Relaxed surfaces of GdSc22CrTe12Se24 (Pm)

Miller indices refer to the conventional cell with roughly a = 11.9 Å, b = 10.7 Å, c = 12.5 Å, beta = 90.0°. A slab's termination, or an adsorbate's site, needn't be the most stable one. Unless it was free, the lattice is the bulk crystal's, which may come from another functional.

A (010) slab (1 Cr, 1 Gd, 22 Sc, 24 Se and 12 Te atoms, net moment 4 μB), relaxed in r2SCAN+rVV10 with the first 30 atoms held:
60
Lattice="11.8896 0 0 0.007 12.541 0 0 0 23.4866" pbc="T T F"
Te 7.92 6.266 10.299
Se 11.894 10.164 10.298
Se 0.001 2.338 10.372
Se 3.972 2.343 10.368
Se 7.929 2.322 10.44
Sc 5.966 4.142 10.366
Sc 9.896 4.148 10.371
Sc 1.985 4.157 10.369
Te 3.983 6.259 10.379
Te 11.887 6.262 10.431
Sc 2.008 8.363 10.37
Sc 5.949 8.39 10.365
Sc 9.888 8.363 10.363
Se 3.971 10.215 10.367
Se 7.928 10.209 10.363
Te 2.067 0.104 13.047
Te 6.014 0.09 13.047
Te 9.76 0.151 13.047
Sc 11.875 2.148 13.047
Sc 4.029 2.181 13.047
Cr 7.908 2.166 13.047
Se 6.063 3.939 13.047
Se 9.803 3.895 13.047
Se 1.988 3.956 13.047
Se 2.084 8.6 13.047
Se 5.941 8.618 13.047
Se 9.805 8.556 13.047
Sc 7.901 10.439 13.047
Sc 4.008 10.477 13.047
Gd 11.862 10.526 13.047
Te 1.986 12.523 7.179
Te 5.949 12.522 7.183
Te 9.92 12.514 7.186
Se 1.981 3.81 7.676
Se 5.966 3.787 7.68
Se 9.894 3.788 7.688
Se 2.006 8.68 7.666
Se 5.945 8.702 7.671
Se 9.898 8.683 7.656
Sc 3.967 2.111 7.823
Sc 11.889 2.107 7.827
Sc 0.007 10.365 7.759
Sc 3.968 10.402 7.818
Sc 7.93 10.397 7.813
Sc 7.929 2.07 7.888
Se 7.922 2.379 15.62
Sc 1.985 4.141 15.591
Sc 5.97 4.139 15.59
Sc 9.898 4.122 15.587
Sc 2.008 8.379 15.6
Sc 5.945 8.391 15.601
Sc 9.887 8.359 15.607
Se 11.889 2.437 15.732
Se 3.985 2.46 15.741
Se 3.981 10.103 15.745
Se 7.922 10.08 15.755
Se 11.883 10.015 15.877
Te 11.889 6.237 16.17
Te 3.975 6.262 16.24
Te 7.926 6.239 16.312

A (010) slab (1 Cr, 1 Gd, 22 Sc, 24 Se and 12 Te atoms, net moment 4 μB), relaxed in r2SCAN+rVV10 with the first 30 atoms held:
60
Lattice="11.8896 0 0 0.007 12.541 0 0 0 23.487" pbc="T T F"
Se 7.929 2.322 10.297
Te 11.887 6.262 10.307
Se 0.001 2.338 10.365
Se 3.972 2.343 10.369
Sc 5.966 4.142 10.371
Sc 9.896 4.148 10.366
Sc 1.985 4.157 10.368
Te 3.983 6.259 10.358
Te 7.92 6.266 10.438
Sc 2.008 8.363 10.367
Sc 5.949 8.39 10.372
Sc 9.888 8.363 10.374
Se 3.971 10.215 10.37
Se 7.928 10.209 10.374
Se 11.894 10.164 10.44
Sc 0 2.107 13.047
Sc 3.966 2.112 13.047
Sc 7.929 2.066 13.047
Se 1.979 3.937 13.047
Se 5.971 3.904 13.047
Se 9.89 3.906 13.047
Se 2.009 8.569 13.047
Se 5.943 8.601 13.047
Se 9.899 8.579 13.047
Sc 0.011 10.389 13.047
Sc 3.966 10.42 13.047
Sc 7.93 10.416 13.047
Te 1.986 12.535 13.047
Te 5.946 12.532 13.047
Te 9.924 12.523 13.047
Te 2.071 0.106 7.029
Te 9.779 0.149 7.215
Te 6.007 0.096 7.298
Se 6.073 3.789 7.698
Se 9.798 3.762 7.701
Se 1.982 3.863 7.672
Se 2.113 8.677 7.678
Se 5.938 8.742 7.666
Se 9.792 8.658 7.668
Gd 11.889 10.469 7.716
Sc 4.002 2.19 7.818
Sc 11.884 2.166 7.814
Sc 7.902 10.434 7.836
Sc 3.998 10.465 7.833
Cr 7.916 2.096 7.877
Sc 1.983 4.135 15.596
Sc 5.952 4.125 15.593
Sc 9.908 4.125 15.594
Sc 1.991 8.373 15.595
Sc 5.947 8.38 15.595
Sc 9.911 8.374 15.594
Se 0.004 2.431 15.74
Se 3.964 2.434 15.739
Se 7.93 2.416 15.736
Se 0.007 10.066 15.745
Se 3.967 10.079 15.745
Se 7.93 10.076 15.743
Te 7.928 6.249 16.234
Te 3.972 6.252 16.236
Te 11.89 6.25 16.235

A (011) slab (2 Cr, 2 Gd, 44 Sc, 48 Se and 24 Te atoms, net moment 8 μB), relaxed in r2SCAN+rVV10 with the first 63 atoms held:
120
Lattice="11.8896 0 0 0.007 16.4945 0 0 0 32.745" pbc="T T F"
Te 3.983 6.492 12.316
Te 7.92 6.549 12.259
Te 11.887 6.461 12.357
Se 1.988 3.008 12.848
Se 6.063 2.995 12.837
Se 9.803 2.962 12.809
Sc 0.011 11.379 12.954
Sc 3.966 11.402 12.974
Sc 7.93 11.399 12.971
Sc 2.008 8.097 13.675
Sc 5.949 8.121 13.689
Sc 9.888 8.102 13.67
Se 0.001 0.04 13.831
Se 3.972 0.041 13.837
Se 7.929 0.072 13.769
Te 1.986 13.01 14.348
Te 5.946 13.008 14.346
Te 9.924 13.001 14.34
Se 0.004 9.513 14.79
Se 3.971 9.507 14.876
Se 7.928 9.505 14.869
Sc 1.985 1.421 15.015
Sc 5.966 1.408 15.007
Sc 9.896 1.416 15.007
Sc 0.007 14.617 15.72
Sc 3.972 14.621 15.724
Sc 7.936 14.585 15.693
Se 9.805 6.505 15.836
Se 2.084 6.539 15.865
Se 5.941 6.553 15.877
Te 11.887 3.062 16.336
Te 3.983 3.026 16.372
Te 7.92 2.979 16.438
Se 1.986 16.008 16.909
Se 5.978 15.983 16.887
Se 9.897 15.984 16.888
Sc 7.901 7.937 17.059
Sc 4.008 7.966 17.084
Gd 11.862 8.003 17.116
Sc 2.008 4.619 17.746
Sc 5.949 4.637 17.767
Sc 9.888 4.615 17.751
Se 0.008 13.05 17.909
Se 3.979 13.056 17.91
Se 7.936 12.994 17.951
Te 2.074 9.614 18.492
Te 6.021 9.603 18.483
Te 9.767 9.65 18.523
Se 0.004 5.942 18.971
Se 3.971 6.026 18.951
Se 7.928 6.019 18.951
Sc 1.992 14.435 19.089
Sc 5.973 14.426 19.077
Sc 9.903 14.427 19.084
Sc 4.036 11.193 19.841
Cr 7.915 11.182 19.831
Sc 11.882 11.168 19.82
Se 2.009 3.035 19.918
Se 9.899 3.043 19.924
Se 5.943 3.059 19.938
Te 7.927 16.084 20.405
Te 3.99 16.027 20.462
Te 11.894 15.996 20.503
Se 2.17 13.613 7.743
Se 9.727 13.573 7.704
Se 5.931 13.679 7.741
Te 8.001 9.94 8.33
Te 3.868 9.961 8.326
Gd 11.865 14.835 8.922
Sc 7.862 14.789 9.041
Sc 4.051 14.827 9.078
Sc 5.945 11.527 9.437
Sc 2.273 11.747 9.638
Sc 9.618 11.714 9.622
Se 7.931 3.557 9.803
Se 3.98 3.69 9.769
Se 11.886 3.684 9.77
Te 2.044 0.231 10.111
Te 6.032 0.258 10.145
Te 9.773 0.221 10.205
Se 11.884 12.784 10.708
Se 4.084 13.084 10.948
Se 7.817 13.063 10.933
Sc 1.991 4.802 11.046
Sc 5.972 4.792 11.036
Sc 9.887 4.785 11.043
Sc 11.874 1.681 11.548
Sc 4.011 1.711 11.579
Cr 7.919 1.728 11.597
Se 2.012 10.017 11.776
Se 5.943 10.028 11.822
Se 9.894 10.019 11.778
Se 9.812 12.444 21.025
Se 2.016 12.498 21.048
Se 6.034 12.525 21.142
Sc 0.013 4.334 21.19
Sc 3.975 4.375 21.202
Sc 7.928 4.374 21.201
Sc 1.99 1.236 21.715
Sc 9.913 1.243 21.72
Sc 5.947 1.256 21.727
Se 0.029 9.335 21.801
Se 3.859 9.437 21.839
Se 8.12 9.416 21.778
Sc 6.024 10.483 22.722
Te 2 5.838 22.761
Te 5.955 5.831 22.835
Te 9.93 5.817 22.766
Se 0.011 2.36 23.004
Se 3.963 2.371 23.008
Se 7.934 2.369 23.008
Sc 1.769 10.779 23.132
Sc 10.151 10.759 23.125
Sc 7.985 7.736 23.713
Sc 0.02 7.668 23.79
Sc 3.96 7.743 23.755
Te 11.893 12.413 24.432
Se 5.983 9.096 24.884
Se 2 8.893 25.02
Se 9.929 8.881 25.015
